Relaxed surfaces of BiLaFe2O6 (R3)

Miller indices refer to the conventional cell with roughly a = 5.6 Å, c = 13.7 Å. A slab's termination, or an adsorbate's site, needn't be the most stable one. Unless it was free, the lattice is the bulk crystal's, which may come from another functional.

A (01-12) slab (3 Bi, 6 Fe, 3 La and 18 O atoms), relaxed in r2SCAN+U with the first 10 atoms held:
30
Lattice="5.5765 0 0 0 5.5892 0 0 0 25.7608" pbc="T T F"
O 5.054 3.183 11.769
O 2.375 5.19 11.768
La 5.341 0 11.863
Bi 2.761 2.795 12.011
O 3.926 1.28 13.359
O 1.196 1.575 13.429
Fe 2.433 0 13.757
Fe 5.293 2.795 13.808
O 3.536 3.92 13.908
O 0.796 4.413 13.993
O 2.206 0.436 7.716
O 5.12 2.314 7.775
Bi 0.057 0.198 8.002
La 2.719 2.689 8.064
O 1.276 3.972 9.426
O 4.082 4.408 9.441
Fe 5.296 2.856 9.825
O 0.732 1.067 9.868
Fe 2.533 5.521 9.867
O 3.587 1.611 9.978
O 2.489 0.328 15.667
O 5.231 2.488 15.69
La 2.442 2.799 15.859
Bi 5.276 0.06 16.292
O 1.069 4.18 17.426
O 3.864 4.203 17.45
Fe 2.478 0.046 17.593
Fe 5.23 2.775 17.611
O 1 1.325 17.69
O 3.865 1.382 17.708

A (02-21) slab (5 Bi, 10 Fe, 5 La and 30 O atoms), relaxed in r2SCAN+U with the first 20 atoms held:
50
Lattice="5.5892 0 0 -2.7946 9.238 0 0 0 27.1773" pbc="T T F"
O 2.406 6.148 11.443
La 0 6.448 11.405
O 4.464 1.494 11.642
Fe 2.795 0.432 11.976
O -1.575 8.411 12.208
O 0.4 3.725 12.586
Bi 2.795 4.179 12.641
O 1.176 8.291 12.89
Fe 2.795 7.236 13.183
O -1.28 5.808 13.362
O 2.406 1.107 13.826
La 0 1.406 13.788
O 1.669 5.69 14.025
Fe 0 4.628 14.359
O 4.014 3.37 14.591
O -2.395 7.922 14.969
Bi 0 8.376 15.024
O 1.176 3.249 15.273
Fe 2.795 2.194 15.566
O 4.309 0.766 15.745
O 2.491 0.327 7.754
Bi -0.116 4.958 7.945
O 3.4 4.354 8.012
O 1.535 6.724 8.49
Fe 0.181 8.037 8.546
La 2.83 2.228 8.923
O -0.413 1.963 9.114
O -1.071 6.575 9.064
Fe 2.76 5.566 9.482
O 1.039 4.337 9.673
Bi 0.019 0.132 10.251
O 0.505 8.705 10.292
O 3.986 4.236 10.594
Fe -0.064 3.086 10.809
O 1.553 1.655 10.963
O -0.397 5.532 16.066
La 2.808 5.648 16.11
O 1.663 0.686 16.403
Fe 2.807 8.805 16.915
O 1.25 7.629 17.153
O 3.354 2.897 17.279
Bi 0.07 2.924 17.722
Fe -0.041 6.214 17.798
O -1.418 7.577 17.796
O 1.599 5.086 18.095
La 2.806 0.498 18.425
O 5.133 0.811 18.389
O -1.006 4.67 18.809
Fe 2.842 3.923 18.86
O 1.848 2.443 19.388

A (11-20) slab (4 Bi, 8 Fe, 4 La and 24 O atoms), relaxed in r2SCAN+U with the first 16 atoms held:
40
Lattice="5.5765 0 0 -0.0254 7.8953 0 0 0 26.5233" pbc="T T F"
O 2.253 7.643 11.506
Fe 2.517 1.786 11.895
La 5.341 3.79 11.895
Fe 2.433 5.683 11.895
Bi 5.537 7.885 11.895
O 2.375 3.694 12.295
O 3.997 1.407 13.114
O 0.796 5.919 13.071
O 1.15 1.338 13.409
O 3.536 5.834 13.564
O 5.054 3.695 14.301
Fe 5.234 1.735 14.69
Bi 2.761 3.938 14.69
Fe 5.293 5.734 14.69
La 2.54 7.737 14.69
O 5.15 7.641 15.089
O 3.511 5.826 8.14
O 1.597 1.69 8.161
O 5.013 3.655 8.79
Bi 2.788 3.775 8.953
Fe 5.563 1.809 9.105
La 2.544 7.712 9.123
Fe 5.113 5.692 9.202
O 5.297 7.702 9.284
O 1.231 5.349 10.191
O 3.615 1.967 10.253
O 4.012 5.407 10.767
O 0.771 1.895 10.863
O 3.572 1.904 15.734
O 1.305 5.499 15.725
O 3.944 5.311 16.262
O 0.798 1.832 16.384
O 2.237 7.692 17.269
Fe 2.697 1.801 17.422
Fe 2.228 5.615 17.414
Bi 5.481 7.828 17.408
La 5.299 3.724 17.564
O 2.344 3.668 17.749
O 4.331 1.702 18.393
O 0.607 5.725 18.378

A (10-14) slab (8 Bi, 16 Fe, 8 La and 48 O atoms), relaxed in r2SCAN+U with the first 32 atoms held:
80
Lattice="7.8953 0 0 0 11.1784 0 0 0 26.8519" pbc="T T F"
Bi 7.885 0 11.836
Bi 7.885 5.589 11.836
La 3.79 0 12.045
La 3.79 5.589 12.045
Fe 5.735 2.795 12.087
Fe 5.735 8.384 12.087
O 7.643 2.395 12.223
Fe 1.736 2.795 12.158
O 7.643 7.984 12.223
Fe 1.736 8.384 12.158
O 3.697 3.183 12.332
O 3.697 8.772 12.332
O 1.412 4.37 13.396
O 1.412 9.959 13.396
O 5.291 1.28 13.455
O 5.291 6.87 13.455
O 1.978 1.619 13.795
O 5.841 3.92 13.843
O 1.978 7.208 13.795
O 5.841 9.509 13.843
Bi 3.947 2.795 14.624
Bi 3.947 8.384 14.624
La 7.747 2.795 14.833
La 7.747 8.384 14.833
Fe 1.796 0 14.875
Fe 5.693 0 14.947
Fe 1.796 5.589 14.875
Fe 5.693 5.589 14.947
O 3.704 5.19 15.012
O 3.704 10.779 15.012
O 7.654 0.389 15.121
O 7.654 5.978 15.121
Bi 3.369 3.632 7.93
O 1.526 4.639 7.91
Bi 3.369 9.222 7.93
O 1.526 10.228 7.91
O 5.982 4.211 8.243
O 5.982 9.8 8.243
O 2.095 2.048 8.524
O 2.095 7.637 8.524
La 7.792 3.141 9.108
La 7.792 8.73 9.108
Fe 1.807 0.356 9.301
Fe 1.807 5.945 9.301
O 3.68 5.126 9.483
Fe 5.694 5.538 9.522
O 3.68 10.715 9.483
Fe 5.694 11.128 9.522
O 7.67 0.565 9.623
O 7.67 6.154 9.623
O 5.3 1.452 10.725
O 5.3 7.041 10.725
O 1.295 4.127 10.76
O 1.295 9.717 10.76
O 6.005 4.369 11.041
O 6.005 9.958 11.041
O 1.917 1.108 11.182
O 1.917 6.697 11.182
O 5.435 1.555 16.168
O 1.51 4.055 16.243
O 5.435 7.144 16.168
O 1.51 9.644 16.243
O 2.01 1.072 16.741
O 2.01 6.661 16.741
O 5.919 4.354 16.759
O 5.919 9.943 16.759
Bi 7.547 0.199 17.513
Fe 1.83 2.751 17.481
La 3.887 5.47 17.511
Bi 7.547 5.788 17.513
Fe 1.83 8.34 17.481
La 3.887 11.059 17.511
O 7.761 2.417 17.706
Fe 5.642 2.603 17.73
O 7.761 8.006 17.706
Fe 5.642 8.193 17.73
O 3.653 3.121 18.072
O 3.653 8.71 18.072
O 5.695 0.93 18.661
O 5.695 6.52 18.661
